Relaxed structures from a DFT study of interstitial H in amorphous In2O3

They can include metastable forms and reference structures, such as a clean host or a free molecule. Learned potentials proposed many of the starting structures, and made any amorphous part.

A periodic cell (1 H, 72 In and 108 O atoms, charge -1), relaxed in r2SCAN:
181
Lattice="13.5936 0 0 0 13.5936 0 0 0 13.5936" pbc="T T T"
In 10.763 8.92 0.183
O 3.462 11.539 0.229
O 3.637 2.831 0.251
O 0.102 12.379 0.251
In 11.647 13.001 0.324
O 8.283 11.83 0.43
In 7.235 10.132 0.535
O 12.733 4.703 0.653
O 1.135 6.756 0.697
In 5.689 7.236 0.715
O 4.011 8.544 0.777
O 9.661 0.338 0.923
O 12.059 1.488 0.93
In 7.936 4.713 1.013
O 11.843 7.214 1.088
O 5.661 0.534 1.248
In 4.67 4.384 1.247
In 10.917 5.365 1.549
O 13.506 9.686 1.462
In 2.335 9.882 1.54
O 2.551 0.206 1.61
In 0.436 0.922 1.6
In 1.103 4.765 1.583
O 6.991 8.5 1.795
O 1.241 2.803 1.933
In 4.375 12.503 1.876
In 10.12 2.085 1.976
O 8.15 2.86 2.133
O 6.219 5.615 2.06
O 9.126 6.259 2.114
O 10.271 9.515 2.114
O 3.05 5.246 2.228
O 5.942 10.959 2.176
In 9.19 12.202 2.228
In 13.56 7.672 2.289
In 3.141 2.043 2.428
O 11.302 12.182 2.39
In 6.592 1.614 2.898
O 4.961 2.924 2.873
O 10.988 3.78 2.872
In 12.106 10.259 2.921
In 8.874 8.147 2.952
O 3.124 11.085 3.014
O 1.845 8.453 3.14
O 0.536 5.89 3.346
O 7.965 13.578 3.31
O 0.021 0.552 3.521
In 5.674 9.15 3.452
O 8.418 10.841 3.684
In 2.765 6.617 3.793
O 4.675 7.37 3.884
O 4.91 13.231 3.854
O 10.553 1.213 3.99
In 6.639 12.018 3.983
In 6.348 6.029 4.11
O 12.703 8.485 4.069
In 11.959 13.152 4.193
O 2.576 2.292 4.413
O 7.27 7.966 4.362
O 13.184 11.219 4.466
In 11.08 3.151 4.826
O 9.898 8.538 4.84
In 3.587 11.886 4.913
In 1.005 9.201 4.954
O 5.399 10.523 5.007
O 8.152 5.529 5.132
In 8.867 0.503 5.213
In 0.836 1.497 5.224
O 7.032 1.701 5.243
H 9.121 2.912 5.189
O 13.159 3.217 5.166
In 0.441 5.035 5.236
O 5.655 4.482 5.31
O 2.558 5.063 5.316
In 3.972 3.32 5.509
In 9.388 10.542 5.527
O 10.355 12.417 5.492
O 2.037 13.215 5.617
In 7.531 3.714 5.944
O 1.956 7.528 5.972
In 11.608 8.111 5.968
O 2.205 10.572 6.038
O 7.325 12.531 5.994
O 12.83 0.13 6.059
In 8.476 7.343 6.13
In 0.486 11.934 6.245
O 12.922 6.315 6.457
O 4.438 1.636 6.633
O 10.729 3.875 6.69
O 13.227 9.298 6.685
O 7.925 9.49 6.711
In 6.091 0.508 6.817
In 6.269 10.871 6.98
O 4.547 12.296 6.953
O 9.393 0.739 7.24
In 3.099 6.01 7.175
O 10.324 7.001 7.219
O 1.422 1.804 7.284
O 10.577 10.012 7.264
In 2.97 0.343 7.384
In 11.33 13.306 7.449
O 3.863 4.154 7.533
In 0.594 7.711 7.695
In 11.567 5.354 7.861
O 7.449 6.845 7.881
In 3.181 10.484 7.969
O 7.795 3.571 8.054
O 13.023 11.874 8.054
In 9.806 2.686 8.171
O 5.082 9.677 8.21
O 11.684 1.625 8.453
O 4.121 7.032 8.613
In 8.928 9.667 8.576
O 1.587 6.18 8.73
In 12.203 10.032 8.663
O 7.576 11.388 8.685
O 2.285 12.278 8.663
O 6.762 0.724 8.794
In 0.132 2.264 8.78
O 13.125 4.251 8.845
O 1.784 9.186 8.81
In 5.944 7.841 8.936
O 12.537 7.967 9.009
In 8.543 13.245 9.092
O 3.796 0.986 9.193
In 3.856 3.02 9.174
In 8.171 5.418 9.233
O 10.162 4.566 9.279
O 10.574 12.586 9.301
In 0.513 12.376 9.899
O 9.226 1.533 9.975
In 2.615 7.669 9.958
O 7.475 8.991 9.992
O 10.44 9.588 10.053
O 13.456 0.722 10.228
In 7.192 2.296 10.198
O 1.986 3.201 10.15
In 0.671 4.998 10.409
O 6.558 6.446 10.443
In 11.309 1.047 10.497
In 3.632 13.047 10.466
In 11.308 7.628 10.615
O 5.286 3.275 10.697
In 6.759 10.88 10.681
O 12.812 10.943 10.733
O 4.763 11.391 10.776
O 9.489 6.644 10.869
O 8.004 4.118 10.983
O 8.452 12.069 11.128
In 10.626 11.395 11.173
O 12.153 5.734 11.278
O 3.864 8.286 11.436
O 1.966 12.098 11.384
In 10.181 4.519 11.473
O 1.391 6.735 11.473
O 11.479 2.83 11.581
In 7.883 7.719 11.704
In 6.075 4.942 11.847
O 7.009 1.052 11.978
O 10.7 13.371 12.053
O 3.613 0.768 12.152
In 2.321 2.589 12.203
O 12.295 8.436 12.331
O 0.89 4.144 12.419
O 6.149 9.734 12.436
In 3.987 10.129 12.372
In 8.538 13.489 12.745
In 13.476 10.352 12.822
In 13.162 6.497 12.925
In 2.782 7.301 13.047
O 8.849 8.993 13.031
O 0.843 1.357 13.058
In 5.369 1.688 13.125
In 12.856 2.906 13.094
O 7.204 6.336 13.146
O 1.808 9.48 13.081
O 4.414 5.866 13.177
O 11.347 10.921 13.16
In 2.054 13.093 13.198
O 6.287 3.649 13.549
O 9.801 4.404 13.588

A periodic cell (1 H, 72 In and 108 O atoms, charge -1), relaxed in HSE06:
181
Lattice="13.5936 0 0 0 13.5936 0 0 0 13.5936" pbc="T T T"
O 3.65 2.838 0.238
In 10.763 8.919 0.19
O 3.464 11.56 0.222
O 0.088 12.379 0.242
In 11.642 12.993 0.333
In 7.236 10.132 0.548
O 8.286 11.824 0.456
O 12.745 4.693 0.655
O 1.137 6.749 0.688
In 5.691 7.235 0.721
O 4.004 8.523 0.785
O 9.655 0.342 0.925
O 12.059 1.48 0.925
In 7.94 4.725 0.99
O 11.854 7.197 1.089
O 5.658 0.523 1.245
In 4.677 4.388 1.227
In 10.922 5.353 1.53
O 13.49 9.678 1.482
In 2.349 9.86 1.548
O 2.543 0.224 1.609
In 0.434 0.946 1.612
In 1.101 4.77 1.594
O 6.997 8.497 1.793
O 1.263 2.813 1.92
In 4.367 12.492 1.878
In 10.124 2.074 1.982
O 8.164 2.862 2.087
O 6.223 5.612 2.056
O 9.138 6.234 2.119
O 10.282 9.465 2.129
O 3.057 5.237 2.213
O 5.944 10.952 2.192
In 9.166 12.236 2.248
In 13.568 7.67 2.283
In 3.143 2.046 2.438
O 11.269 12.176 2.385
In 6.614 1.632 2.844
O 4.973 2.905 2.827
O 10.991 3.768 2.852
In 12.094 10.253 2.924
In 8.886 8.107 2.951
O 3.092 11.091 2.997
O 1.857 8.426 3.152
O 7.931 0.004 3.324
O 0.555 5.892 3.347
O 13.583 0.569 3.52
In 5.715 9.148 3.466
O 8.419 10.898 3.715
In 2.8 6.599 3.772
O 4.867 13.193 3.847
O 4.694 7.374 3.88
O 10.533 1.211 3.992
In 6.612 12.031 4
In 6.342 6.029 4.107
O 12.733 8.478 4.069
In 11.932 13.153 4.194
O 2.569 2.31 4.416
O 7.292 7.966 4.354
O 13.05 11.255 4.485
In 11.101 3.145 4.805
O 9.91 8.543 4.844
In 3.556 11.864 4.903
In 1.028 9.118 4.984
O 5.4 10.516 5
H 9.132 2.98 5.11
O 13.179 3.224 5.14
O 8.125 5.567 5.142
In 8.856 0.497 5.221
In 0.835 1.483 5.221
In 0.474 5.028 5.227
O 7.069 1.729 5.269
O 5.657 4.457 5.286
O 2.582 5.078 5.319
In 3.973 3.306 5.529
In 9.4 10.532 5.531
O 10.315 12.43 5.511
O 2.005 13.195 5.617
In 7.557 3.739 5.919
In 11.632 8.062 5.935
O 1.972 7.508 6.025
O 2.147 10.56 6.009
O 7.241 12.57 6.018
O 12.8 0.131 6.059
In 8.493 7.363 6.136
In 0.443 11.921 6.215
O 12.961 6.28 6.467
O 4.419 1.554 6.553
O 10.776 3.81 6.688
O 13.211 9.255 6.675
O 7.923 9.521 6.717
In 6.133 0.587 6.846
In 6.24 10.873 6.982
O 4.444 12.185 6.962
O 10.365 6.943 7.149
O 9.377 0.743 7.245
In 3.101 5.983 7.204
O 1.399 1.766 7.287
O 10.542 10.016 7.286
In 2.957 0.312 7.377
O 3.832 4.105 7.539
In 11.312 13.311 7.451
In 0.597 7.71 7.726
In 11.587 5.306 7.834
O 7.503 6.889 7.905
In 3.181 10.505 7.938
O 7.831 3.612 8.009
O 13.011 11.856 8.04
In 9.794 2.682 8.169
O 5.075 9.64 8.187
O 11.659 1.614 8.468
O 4.158 6.963 8.648
In 8.898 9.716 8.595
In 12.17 10.037 8.643
O 1.596 6.179 8.743
O 7.543 11.413 8.699
O 2.262 12.28 8.681
O 6.785 0.77 8.812
In 0.099 2.242 8.755
O 1.842 9.16 8.787
O 13.143 4.229 8.866
In 5.96 7.841 8.93
O 12.546 8.006 9.025
In 8.537 13.252 9.105
O 3.823 0.975 9.159
In 3.868 3.009 9.207
In 8.191 5.418 9.219
O 10.178 4.569 9.264
O 10.555 12.587 9.294
In 0.496 12.376 9.896
O 9.226 1.535 9.978
In 2.651 7.661 9.953
O 7.464 9.014 10.015
O 10.429 9.603 10.055
O 13.433 0.72 10.207
O 2.037 3.213 10.19
In 7.216 2.297 10.259
In 0.703 4.984 10.413
O 6.592 6.452 10.436
In 11.299 1.057 10.511
In 3.607 13.065 10.462
In 11.331 7.648 10.623
O 5.329 3.299 10.673
In 6.744 10.899 10.699
O 12.809 10.954 10.738
O 4.756 11.424 10.773
O 9.522 6.658 10.855
O 8.028 4.132 10.967
O 8.446 12.076 11.134
In 10.642 11.402 11.168
O 12.168 5.753 11.28
O 1.948 12.147 11.386
In 10.205 4.54 11.455
O 1.427 6.722 11.469
O 3.838 8.327 11.452
O 11.465 2.831 11.599
In 7.92 7.709 11.692
In 6.09 4.96 11.838
O 7.025 1.06 12.02
O 3.613 0.784 12.143
O 10.701 13.365 12.058
In 2.315 2.592 12.227
O 12.293 8.434 12.349
O 0.868 4.127 12.403
In 3.986 10.164 12.368
O 6.132 9.811 12.462
In 13.468 10.361 12.842
In 8.539 13.466 12.758
In 13.168 6.491 12.927
In 2.789 7.311 13.044
O 8.848 8.973 13.046
O 0.841 1.363 13.072
In 5.362 1.681 13.138
In 12.853 2.903 13.093
O 7.197 6.356 13.137
O 1.795 9.504 13.112
O 4.426 5.88 13.172
O 11.341 10.915 13.158
In 2.044 13.101 13.209
O 6.289 3.661 13.53
O 9.797 4.462 13.556

A periodic cell (1 H, 72 In and 108 O atoms, charge -1), relaxed in r2SCAN:
181
Lattice="13.5936 0 0 0 13.5936 0 0 0 13.5936" pbc="T T T"
O 9.789 4.79 0.03
In 10.725 8.949 0.227
O 3.428 11.533 0.203
O 3.593 2.806 0.267
O 0.104 12.417 0.345
In 11.633 12.989 0.355
In 7.193 10.086 0.532
O 8.264 11.769 0.471
In 7.872 4.518 0.747
O 1.138 6.729 0.668
O 3.99 8.522 0.736
O 12.67 4.759 0.77
In 5.65 7.207 0.796
O 9.632 0.23 0.987
O 12.03 1.456 1.007
O 5.635 0.461 1.096
O 11.823 7.281 1.141
In 4.664 4.347 1.248
O 13.565 9.721 1.443
In 2.358 9.872 1.523
O 2.545 0.213 1.595
In 0.424 0.855 1.614
In 1.106 4.763 1.598
In 10.867 5.516 1.772
O 7.033 8.445 1.805
In 4.362 12.469 1.84
O 1.191 2.788 1.915
O 8.123 2.76 1.931
O 6.36 5.497 2.007
In 10.081 1.929 2.051
O 10.244 9.706 2.145
O 3.075 5.208 2.244
In 0.032 7.686 2.24
O 5.958 10.951 2.184
In 9.214 12.045 2.27
In 3.097 2.041 2.446
O 11.334 12.268 2.448
In 6.58 1.533 2.651
O 10.793 3.71 2.729
O 4.98 2.86 2.882
In 9.024 8.037 2.94
In 12.167 10.339 2.894
O 3.105 11.106 2.989
O 1.875 8.473 3.143
O 7.959 0.044 3.332
O 0.619 5.907 3.36
In 5.806 9.17 3.479
O 0.013 0.638 3.573
O 4.773 7.343 3.641
In 2.825 6.661 3.769
O 8.351 10.884 3.805
O 4.878 13.253 3.777
O 12.719 8.497 3.936
In 6.433 6.019 4.04
In 6.608 12.092 4.013
O 10.543 1.394 4.146
In 11.963 13.245 4.245
O 11.104 5.781 4.334
O 2.557 2.394 4.423
O 7.332 7.933 4.393
H 10.133 5.72 4.494
O 13.195 11.225 4.501
In 11.222 3.429 4.71
O 9.94 8.587 4.896
In 3.571 11.852 4.883
O 8.339 5.544 5.016
In 0.924 9.19 4.961
O 5.422 10.538 5.003
In 8.921 0.471 5.248
In 0.619 5.025 5.233
In 0.867 1.515 5.276
O 13.204 3.262 5.291
O 2.736 5.08 5.29
O 5.746 4.577 5.359
O 10.351 12.455 5.392
O 7.481 2.006 5.52
In 4.099 3.304 5.457
In 11.662 7.563 5.558
In 9.459 10.535 5.554
O 2.062 13.24 5.575
O 1.872 7.446 5.907
O 2.124 10.548 6.013
O 7.202 12.688 6.026
O 12.823 0.118 6.149
In 7.627 3.993 6.166
In 8.505 7.414 6.17
In 0.516 11.983 6.254
O 4.58 1.488 6.365
O 10.292 3.761 6.532
O 12.982 6.093 6.529
O 12.993 9.04 6.579
O 7.944 9.516 6.777
In 6.381 0.839 6.952
In 6.234 10.945 6.992
O 4.371 12.104 6.957
In 3.141 5.928 7.194
O 10.37 6.939 7.174
In 3.093 0.319 7.309
O 9.348 0.59 7.347
O 1.503 1.782 7.31
O 10.427 10.634 7.439
O 3.907 4.038 7.521
In 11.282 13.137 7.498
In 0.535 7.618 7.661
In 11.468 5.175 7.763
O 7.399 6.693 7.79
In 3.171 10.487 7.932
O 13.031 11.746 8.052
In 9.758 2.561 8.217
O 7.743 3.558 8.206
O 5.087 9.628 8.159
O 11.654 1.585 8.445
In 12.128 9.894 8.447
O 4.14 6.955 8.621
In 8.877 9.849 8.649
In 0.103 2.19 8.73
O 1.588 6.108 8.698
O 1.787 9.126 8.697
O 7.466 11.477 8.727
O 2.239 12.311 8.653
O 13.054 4.166 8.837
In 5.962 7.829 8.855
O 6.791 0.779 8.953
O 3.924 0.982 9.1
O 12.607 7.97 9.09
In 3.81 3.015 9.24
O 10.149 4.485 9.263
In 8.192 5.431 9.298
In 8.55 13.244 9.25
O 10.627 12.69 9.466
In 2.587 7.642 9.906
In 0.47 12.319 9.893
O 7.448 8.999 9.982
O 10.455 9.587 10.024
O 9.236 1.556 10.071
O 13.453 0.694 10.215
O 1.958 3.21 10.196
In 7.226 2.352 10.321
In 0.601 4.98 10.386
O 6.551 6.456 10.402
In 3.554 13.057 10.387
In 11.326 1.047 10.552
In 11.304 7.654 10.622
O 5.258 3.28 10.745
In 6.691 10.883 10.702
O 4.698 11.404 10.73
O 9.469 6.654 10.796
O 12.827 10.954 10.853
O 8.014 4.169 11.105
In 10.699 11.381 11.196
O 8.442 12.015 11.16
O 12.123 5.728 11.268
O 1.369 6.706 11.433
O 3.835 8.278 11.381
O 1.947 12.082 11.379
In 10.209 4.559 11.485
O 11.404 2.821 11.711
In 7.866 7.715 11.689
In 5.951 5.016 11.815
O 7.024 1.037 12.02
O 3.526 0.799 12.068
O 10.672 13.368 12.115
In 2.221 2.617 12.25
In 3.919 10.136 12.313
O 12.255 8.408 12.371
O 6.09 9.76 12.43
O 0.781 4.167 12.452
In 13.477 10.333 12.838
In 8.519 13.423 12.797
In 13.109 6.453 12.95
In 5.277 1.657 13.01
In 2.759 7.307 12.994
O 8.828 8.969 13.027
O 1.811 9.459 13.05
O 0.773 1.358 13.067
O 7.13 6.347 13.125
In 12.787 2.934 13.23
O 4.378 5.848 13.192
O 11.347 10.916 13.214
In 2.024 13.101 13.175
O 6.188 3.605 13.458

A periodic cell (1 H, 72 In and 108 O atoms, charge -1), relaxed in HSE06:
181
Lattice="13.5936 0 0 0 13.5936 0 0 0 13.5936" pbc="T T T"
O 9.782 4.797 0.001
O 3.608 2.816 0.229
In 10.74 8.949 0.234
O 3.428 11.54 0.203
O 0.095 12.441 0.363
In 11.624 12.986 0.366
O 8.275 11.78 0.489
In 7.229 10.085 0.556
In 7.869 4.54 0.713
O 1.134 6.715 0.665
O 3.987 8.504 0.737
O 12.671 4.739 0.763
In 5.666 7.215 0.766
O 9.617 0.273 0.985
O 12.035 1.457 0.993
O 5.633 0.435 1.075
O 11.86 7.26 1.122
In 4.666 4.355 1.204
O 13.556 9.72 1.476
In 2.354 9.85 1.535
O 2.546 0.225 1.591
In 0.427 0.87 1.619
In 1.086 4.757 1.613
In 10.836 5.527 1.741
O 7.03 8.436 1.794
In 4.354 12.448 1.844
O 1.223 2.788 1.916
O 8.154 2.789 1.888
In 10.11 1.966 2.038
O 6.352 5.505 1.988
O 3.075 5.192 2.214
In 0.036 7.682 2.241
O 10.272 9.614 2.165
O 5.961 10.941 2.196
In 9.173 12.137 2.289
In 3.118 2.041 2.438
O 11.285 12.256 2.437
In 6.614 1.557 2.542
O 10.814 3.734 2.734
O 5.006 2.84 2.78
In 9.082 7.911 2.92
In 12.139 10.32 2.907
O 3.066 11.101 2.977
O 1.894 8.431 3.154
O 7.905 0.083 3.348
O 0.641 5.907 3.364
In 5.862 9.151 3.49
O 13.569 0.649 3.567
In 2.861 6.619 3.737
O 4.789 7.341 3.699
O 8.349 10.953 3.804
O 4.823 13.2 3.78
In 6.435 6.001 4.027
O 12.759 8.487 3.958
In 6.575 12.104 4.025
O 10.519 1.401 4.129
In 11.932 13.236 4.24
O 2.591 2.353 4.422
O 11.134 5.756 4.409
O 7.374 7.9 4.364
H 10.168 5.698 4.548
O 13.059 11.28 4.506
In 11.252 3.418 4.704
O 9.947 8.58 4.9
In 3.538 11.826 4.871
In 0.96 9.096 4.986
O 5.43 10.518 4.995
O 8.296 5.522 5.061
In 0.61 5.049 5.24
In 8.902 0.486 5.256
In 0.873 1.499 5.253
O 13.242 3.268 5.25
O 5.702 4.544 5.316
O 2.718 5.084 5.301
O 10.307 12.472 5.393
In 4.05 3.296 5.52
In 9.447 10.53 5.529
O 7.485 2.007 5.592
In 11.665 7.56 5.571
O 2.028 13.208 5.589
O 1.878 7.424 5.972
O 2.074 10.53 5.989
O 7.153 12.699 6.035
O 12.794 0.113 6.146
In 7.541 3.994 6.181
In 8.517 7.411 6.166
In 0.462 11.96 6.22
O 4.558 1.486 6.422
O 10.385 3.728 6.545
O 12.999 6.096 6.559
O 13.004 9.023 6.578
O 7.94 9.528 6.771
O 4.328 12.064 6.93
In 6.365 0.836 6.97
In 6.218 10.937 6.985
In 3.124 5.936 7.213
O 10.378 6.92 7.165
In 3.063 0.285 7.317
O 1.476 1.753 7.296
O 9.342 0.593 7.351
O 10.403 10.619 7.413
O 3.881 4.047 7.543
In 11.269 13.162 7.498
In 0.528 7.62 7.704
In 11.48 5.157 7.753
O 7.419 6.728 7.802
In 3.151 10.472 7.908
O 13.024 11.735 8.049
O 5.076 9.624 8.148
In 9.743 2.571 8.202
O 7.764 3.602 8.196
O 11.628 1.588 8.447
In 12.094 9.898 8.393
O 4.155 6.95 8.628
In 8.861 9.877 8.645
In 0.063 2.176 8.685
O 1.593 6.117 8.719
O 1.817 9.101 8.7
O 7.451 11.489 8.73
O 2.245 12.281 8.672
O 13.076 4.155 8.853
In 5.969 7.838 8.851
O 6.804 0.814 8.957
O 3.888 0.958 9.103
O 12.598 8.02 9.095
In 3.837 2.989 9.245
In 8.542 13.254 9.247
O 10.16 4.495 9.254
In 8.215 5.452 9.292
O 10.613 12.693 9.457
In 2.613 7.636 9.917
In 0.468 12.326 9.891
O 7.446 9.02 9.989
O 10.453 9.62 10.01
O 9.238 1.562 10.056
O 13.431 0.696 10.174
O 2.031 3.242 10.229
In 7.252 2.363 10.346
In 0.635 4.963 10.391
O 6.574 6.473 10.397
In 3.552 13.045 10.405
In 11.315 1.054 10.548
In 11.318 7.684 10.63
O 5.305 3.304 10.7
In 6.697 10.893 10.721
O 9.49 6.68 10.777
O 4.716 11.42 10.779
O 12.843 11.002 10.905
O 8.04 4.188 11.086
In 10.728 11.394 11.19
O 8.433 12.033 11.158
O 12.126 5.754 11.271
O 1.399 6.692 11.435
O 3.812 8.306 11.406
O 1.93 12.134 11.385
In 10.229 4.572 11.466
O 11.397 2.821 11.708
In 7.896 7.721 11.679
In 5.967 5.027 11.79
O 7.046 1.059 12.045
O 3.54 0.799 12.068
O 10.676 13.369 12.118
In 2.224 2.616 12.251
O 0.763 4.147 12.425
O 12.255 8.416 12.377
In 3.956 10.136 12.353
O 6.113 9.788 12.463
In 8.528 13.418 12.793
In 13.475 10.349 12.867
In 5.275 1.647 13.006
In 13.106 6.446 12.955
In 2.755 7.309 13
O 8.844 8.952 13.037
O 0.782 1.368 13.072
O 7.136 6.357 13.101
O 1.797 9.472 13.089
In 12.787 2.929 13.21
O 4.396 5.864 13.172
O 11.345 10.919 13.218
In 2.022 13.109 13.187
O 6.196 3.615 13.427

A periodic cell (72 In and 108 O atoms), relaxed in r2SCAN:
180
Lattice="13.5936 0 0 0 13.5936 0 0 0 13.5936" pbc="T T T"
O 9.874 4.883 0.134
In 10.678 8.922 0.22
O 3.335 11.53 0.242
O 3.636 2.828 0.253
O 0.1 12.408 0.314
In 11.645 12.992 0.359
In 7.11 10.151 0.451
O 8.317 11.753 0.45
O 1.184 6.785 0.658
In 7.963 4.456 0.782
O 12.794 4.728 0.804
In 5.742 7.17 0.859
O 9.666 0.228 0.965
O 5.64 0.459 1.043
O 12.036 1.494 1.039
O 4.077 8.519 1.024
O 11.778 7.257 1.185
In 4.756 4.333 1.284
O 13.556 9.733 1.444
In 1.279 4.776 1.497
In 2.275 9.9 1.5
O 2.546 0.193 1.614
In 0.434 0.892 1.628
O 8.062 2.607 1.803
In 4.377 12.508 1.786
O 1.231 2.807 1.904
In 11.174 5.41 1.933
O 6.951 8.587 1.868
In 10.053 1.915 2.065
O 6.468 5.499 2.061
O 10.229 9.656 2.129
O 5.981 11.065 2.103
In 9.215 12.121 2.247
O 3.186 5.212 2.258
In 0.046 7.683 2.25
In 3.119 2.033 2.449
O 11.333 12.239 2.46
In 6.548 1.46 2.666
O 10.331 3.793 2.79
O 5 2.83 2.864
In 12.158 10.326 2.93
O 3.364 10.871 3.015
In 5.054 9.351 3.117
O 1.878 8.515 3.155
In 8.636 8.815 3.217
O 0.775 5.936 3.254
O 7.961 13.583 3.34
O 0.046 0.56 3.562
O 4.729 7.377 3.724
O 4.901 13.255 3.741
In 2.802 6.638 3.832
O 8.439 10.868 3.815
O 12.741 8.514 3.923
In 6.614 12.018 3.991
O 10.521 1.409 4.134
O 11.679 5.681 4.125
In 6.408 6.076 4.102
In 11.942 13.287 4.242
O 2.528 2.361 4.403
O 7.35 7.897 4.507
O 13.268 11.2 4.492
In 11.076 3.607 4.702
O 9.997 8.653 4.904
O 5.408 10.507 4.918
In 3.614 11.892 4.921
In 0.944 9.235 4.978
In 0.373 5.019 5.051
O 8.229 5.427 5.114
O 13.09 3.198 5.171
In 8.915 0.482 5.268
In 0.815 1.538 5.259
O 2.538 5.058 5.332
O 5.59 4.617 5.354
In 11.68 7.438 5.432
O 10.361 12.463 5.381
In 3.961 3.339 5.497
O 7.41 1.938 5.556
O 2.08 13.258 5.551
In 9.534 10.57 5.68
O 1.95 7.543 5.939
O 2.178 10.592 6.04
O 7.243 12.61 5.989
O 12.829 0.105 6.142
In 7.395 3.927 6.215
In 8.565 7.309 6.162
O 4.555 1.516 6.339
In 0.544 11.999 6.255
O 10.375 3.791 6.608
O 13.039 6.098 6.574
O 12.986 9.036 6.56
O 8.017 9.496 6.798
In 6.281 0.686 6.937
In 6.267 10.852 6.923
O 4.461 12.167 6.969
O 10.434 6.906 7.097
In 3.073 5.959 7.186
In 3.061 0.383 7.29
O 9.397 0.592 7.345
O 1.47 1.813 7.284
O 3.884 4.084 7.538
O 10.432 10.722 7.548
In 11.325 13.16 7.533
In 0.558 7.658 7.652
In 11.531 5.179 7.808
O 7.474 6.727 7.855
In 3.23 10.539 7.985
O 5.103 9.564 8.069
O 13.061 11.742 8.061
In 9.784 2.575 8.215
O 7.731 3.555 8.25
In 12.142 9.884 8.413
O 11.689 1.593 8.48
O 2.239 12.381 8.635
O 1.579 6.161 8.735
O 4.147 6.903 8.665
O 1.83 9.177 8.74
In 8.861 9.83 8.706
O 7.467 11.468 8.694
In 0.134 2.198 8.768
O 6.801 0.758 8.922
O 13.084 4.165 8.909
In 5.965 7.801 8.858
O 3.937 1.059 9.061
O 12.634 7.99 9.104
In 8.569 13.241 9.224
In 3.849 3.087 9.264
O 10.182 4.494 9.3
In 8.232 5.415 9.315
O 10.657 12.72 9.496
In 2.619 7.664 9.931
In 0.496 12.298 9.9
O 7.4 9.017 10.042
O 9.25 1.559 10.056
O 10.455 9.57 10.059
O 13.496 0.678 10.246
O 1.989 3.225 10.216
In 7.251 2.355 10.285
In 3.561 13.138 10.33
In 0.659 5.011 10.407
O 6.581 6.444 10.423
O 4.6 11.381 10.406
In 11.341 1.054 10.565
In 11.349 7.657 10.636
In 6.63 10.947 10.64
O 5.288 3.278 10.785
O 9.522 6.653 10.821
O 12.847 10.968 10.89
O 8.055 4.165 11.141
O 8.436 12.022 11.131
In 10.704 11.389 11.195
O 12.165 5.734 11.306
O 3.841 8.379 11.426
O 2.043 12.012 11.382
In 10.233 4.58 11.542
O 1.436 6.718 11.477
In 7.912 7.681 11.674
O 11.408 2.825 11.751
In 6.004 5.022 11.848
O 7.037 1.037 11.989
O 3.535 0.788 12.065
In 3.72 10.351 12.113
O 10.687 13.371 12.124
In 2.264 2.625 12.254
O 12.255 8.402 12.417
O 5.894 10.13 12.429
O 0.845 4.181 12.495
In 8.526 13.42 12.773
In 13.441 10.325 12.858
In 5.314 1.694 12.982
In 13.165 6.471 12.957
In 2.849 7.384 13.043
O 1.812 9.452 13.048
O 0.798 1.364 13.074
O 8.753 8.97 13.054
In 12.83 2.933 13.222
O 4.438 5.906 13.226
O 7.199 6.354 13.157
O 11.317 10.898 13.227
In 2.004 13.12 13.162
O 6.234 3.633 13.471
